Relaxed point defects in Sb2SSe2 (Pnma)

Each is one defect in a periodic cell, named by the atoms that it adds and removes. Nearby atoms may have rearranged, and its site needn't be the most stable one. Unless it was free, the lattice is the bulk crystal's, which may come from another functional.

S in place of one Sb atom (S13Sb23Se24, charge +1), relaxed in r2SCAN+rVV10:
60
Lattice="0 0 -11.4753 0 -11.8245 0 -12.0098 0 0" pbc="T T T"
Sb -4.319 -8.871 -11.183
Sb -4.308 -4.913 -11.167
Sb -4.318 -0.955 -11.182
Se -10.476 -9.114 -10.722
Se -10.566 -4.954 -10.732
Se -10.467 -0.784 -10.712
S -6.527 -8.866 -10.088
S -6.535 -4.924 -10.103
S -6.523 -0.977 -10.081
S -11.027 -10.869 -9.395
Se -3.457 -10.827 -9.369
Se -3.49 -6.885 -9.352
Se -3.483 -2.955 -9.356
Sb -11.718 -6.955 -9.306
Sb -11.723 -2.978 -9.297
Se -9.494 -6.966 -7.884
Se -9.498 -2.93 -7.883
Se -9.388 -10.857 -7.829
Sb -5.619 -10.811 -7.847
Sb -5.625 -6.863 -7.765
Sb -5.621 -2.934 -7.77
S -0.47 -4.936 -7.281
S -0.522 -8.884 -7.132
S -0.519 -0.977 -7.122
Se -4.501 -8.849 -6.399
Se -4.475 -4.898 -6.377
Se -4.498 -0.949 -6.404
Sb -10.263 -4.953 -6.134
Sb -10.364 -8.821 -5.955
Sb -10.36 -1.079 -5.962
Sb -1.702 -10.829 -5.503
Sb -1.716 -6.901 -5.425
Sb -1.715 -2.925 -5.423
Se -7.642 -10.863 -5.127
Se -7.566 -6.902 -5.088
Se -7.568 -2.995 -5.092
S -11.46 -6.886 -4.413
S -11.461 -2.98 -4.406
S -11.527 -10.838 -4.341
Sb -6.456 -8.9 -3.736
Se -2.511 -8.835 -3.654
Sb -6.392 -4.948 -3.684
Sb -6.458 -1 -3.737
Se -2.421 -4.915 -3.589
Se -2.508 -0.999 -3.646
Se -8.586 -8.873 -2.131
Sb -0.406 -8.87 -2.059
Se -8.558 -4.931 -2.125
Se -8.585 -0.99 -2.132
Sb -0.389 -0.921 -2.075
Sb -0.306 -4.899 -1.919
S -5.485 -10.839 -1.422
S -5.529 -6.91 -1.429
S -5.527 -2.942 -1.423
Se -1.55 -10.819 -0.692
Se -1.5 -6.894 -0.628
Se -1.477 -2.896 -0.629
Sb -7.708 -10.851 -0.336
Sb -7.72 -6.9 -0.31
Sb -7.72 -2.979 -0.313

Se in place of one Sb atom (S12Sb23Se25, charge +1), relaxed in r2SCAN+rVV10:
60
Lattice="0 0 -11.4753 0 -11.8245 0 -12.0098 0 0" pbc="T T T"
Sb -4.319 -8.867 -11.178
Sb -4.31 -4.914 -11.164
Sb -4.319 -0.958 -11.177
Se -10.48 -9.03 -10.762
Se -10.553 -4.958 -10.755
Se -10.472 -0.878 -10.749
S -6.529 -8.865 -10.089
S -6.537 -4.923 -10.104
S -6.526 -0.979 -10.081
Se -11.2 -10.876 -9.367
Se -3.457 -10.828 -9.365
Se -3.486 -2.954 -9.353
Sb -11.715 -6.952 -9.337
Se -3.486 -6.886 -9.35
Sb -11.718 -2.986 -9.325
Se -9.505 -6.955 -7.886
Se -9.507 -2.947 -7.882
Se -9.392 -10.855 -7.798
Sb -5.614 -10.807 -7.832
Sb -5.626 -6.864 -7.767
Sb -5.625 -2.932 -7.77
S -0.482 -4.934 -7.246
S -0.507 -8.89 -7.141
S -0.497 -0.974 -7.139
Se -4.491 -8.843 -6.398
Se -4.475 -4.898 -6.38
Se -4.492 -0.951 -6.404
Sb -10.27 -4.956 -6.125
Sb -10.354 -8.821 -5.951
Sb -10.344 -1.081 -5.959
Sb -1.699 -10.826 -5.477
Sb -1.712 -6.889 -5.424
Sb -1.711 -2.936 -5.419
Se -7.624 -10.86 -5.128
Se -7.56 -6.905 -5.092
Se -7.564 -2.991 -5.093
S -11.466 -6.893 -4.4
S -11.464 -2.972 -4.399
S -11.512 -10.84 -4.338
Sb -6.44 -8.893 -3.735
Sb -6.39 -4.948 -3.695
Sb -6.445 -1.001 -3.737
Se -2.503 -8.84 -3.645
Se -2.431 -4.914 -3.598
Se -2.5 -0.992 -3.637
Se -8.575 -8.873 -2.137
Se -8.549 -4.931 -2.13
Se -8.577 -0.99 -2.14
Sb -0.38 -0.925 -2.057
Sb -0.393 -8.863 -2.046
Sb -0.305 -4.893 -1.928
S -5.488 -10.838 -1.417
S -5.522 -6.909 -1.429
S -5.521 -2.944 -1.423
Se -1.534 -10.816 -0.669
Se -1.513 -6.88 -0.643
Se -1.498 -2.905 -0.64
Sb -7.707 -10.852 -0.336
Sb -7.717 -6.902 -0.314
Sb -7.718 -2.978 -0.317

Sb in place of one S atom (S11Sb25Se24, charge -1), relaxed in r2SCAN+rVV10:
60
Lattice="0 0 -11.4753 0 -11.8245 0 -12.0098 0 0" pbc="T T T"
Sb -4.325 -8.848 -11.158
Sb -4.333 -0.977 -11.156
Sb -4.298 -4.911 -11.145
Se -10.555 -4.977 -10.928
Se -10.5 -8.935 -10.841
Se -10.517 -1.012 -10.826
S -6.545 -8.876 -10.088
S -6.562 -4.924 -10.075
S -6.551 -0.979 -10.082
Sb -11.685 -6.943 -9.487
Sb -11.678 -3 -9.474
Sb -11.647 -10.875 -9.376
Se -3.487 -10.833 -9.338
Se -3.526 -6.888 -9.323
Se -3.53 -2.947 -9.325
Se -9.495 -6.852 -8.019
Se -9.489 -3.046 -8.013
Se -9.475 -10.861 -7.882
Sb -5.624 -10.807 -7.754
Sb -5.688 -6.865 -7.761
Sb -5.695 -2.927 -7.766
S -0.523 -4.934 -7.177
S -0.47 -8.883 -7.133
S -0.468 -0.99 -7.136
Se -4.469 -8.817 -6.407
Se -4.511 -4.896 -6.406
Se -4.479 -0.978 -6.404
Sb -10.271 -4.952 -6.195
Sb -10.251 -8.858 -6.056
Sb -10.259 -1.044 -6.042
Sb -1.645 -6.879 -5.422
Sb -1.652 -2.934 -5.422
Sb -1.7 -10.822 -5.344
Se -7.475 -10.865 -5.103
Se -7.545 -6.92 -5.078
Se -7.561 -2.989 -5.078
S -11.425 -6.903 -4.39
S -11.43 -2.971 -4.396
Sb -11.181 -10.85 -4.051
Sb -6.352 -8.887 -3.711
Sb -6.355 -4.952 -3.729
Sb -6.367 -1.03 -3.71
Se -2.502 -8.817 -3.589
Se -2.487 -4.914 -3.642
Se -2.509 -1.02 -3.582
Se -8.515 -4.934 -2.154
Se -8.507 -8.862 -2.147
Se -8.524 -1.002 -2.145
Sb -0.348 -8.835 -2.008
Sb -0.362 -0.976 -1.988
Sb -0.403 -4.897 -1.926
S -5.501 -10.838 -1.411
S -5.49 -6.903 -1.399
S -5.495 -2.954 -1.39
Se -1.531 -10.811 -0.667
Se -1.644 -6.795 -0.61
Se -1.644 -3 -0.591
Sb -7.722 -10.848 -0.329
Sb -7.706 -6.885 -0.312
Sb -7.716 -2.992 -0.309

Sb in place of one Se atom (S12Sb25Se23, charge -1), relaxed in r2SCAN+rVV10:
60
Lattice="0 0 -11.4753 0 -11.8245 0 -12.0098 0 0" pbc="T T T"
Sb -4.313 -4.909 -11.159
Sb -4.257 -8.907 -11.05
Sb -4.251 -0.918 -11.05
Se -10.521 -4.964 -10.853
Se -10.535 -8.908 -10.847
Se -10.544 -1.011 -10.843
S -6.507 -8.868 -10.023
S -6.467 -4.912 -9.951
S -6.503 -0.99 -10.032
Sb -11.817 -10.872 -9.532
Sb -11.697 -6.93 -9.476
Sb -11.705 -3 -9.481
Se -3.403 -10.834 -9.307
Se -3.432 -6.903 -9.281
Se -3.44 -2.929 -9.279
Se -9.629 -10.858 -7.966
Se -9.529 -6.915 -7.939
Se -9.541 -2.979 -7.94
Sb -5.599 -6.864 -7.773
Sb -5.608 -2.938 -7.773
Sb -5.789 -10.805 -7.546
S -0.591 -8.863 -7.175
S -0.545 -4.933 -7.164
S -0.595 -0.993 -7.187
Se -4.468 -4.898 -6.366
Se -4.46 -8.838 -6.349
Se -4.472 -0.955 -6.348
Sb -10.342 -8.926 -6.121
Sb -10.321 -4.96 -6.118
Sb -10.354 -0.989 -6.133
Sb -1.715 -10.817 -5.476
Sb -1.706 -6.886 -5.434
Sb -1.711 -2.935 -5.422
Sb -7.695 -10.861 -5.18
Se -7.562 -6.902 -5.069
Se -7.573 -3.021 -5.075
S -11.467 -10.846 -4.446
S -11.48 -6.891 -4.39
S -11.482 -2.967 -4.389
Sb -6.331 -1.084 -3.754
Sb -6.329 -8.834 -3.722
Sb -6.404 -4.958 -3.685
Se -2.452 -8.867 -3.622
Se -2.487 -4.915 -3.606
Se -2.46 -0.959 -3.618
Se -8.459 -8.855 -2.079
Sb -0.296 -8.82 -2.052
Se -8.525 -4.936 -2.085
Sb -0.329 -4.888 -2.054
Se -8.467 -1.009 -2.102
Sb -0.299 -0.968 -2.056
S -5.429 -10.835 -1.347
S -5.459 -6.838 -1.3
S -5.457 -3.018 -1.316
Se -1.504 -10.807 -0.727
Se -1.525 -6.874 -0.706
Se -1.533 -2.913 -0.706
Sb -7.641 -10.868 -0.29
Sb -7.672 -2.963 -0.27
Sb -7.667 -6.931 -0.245
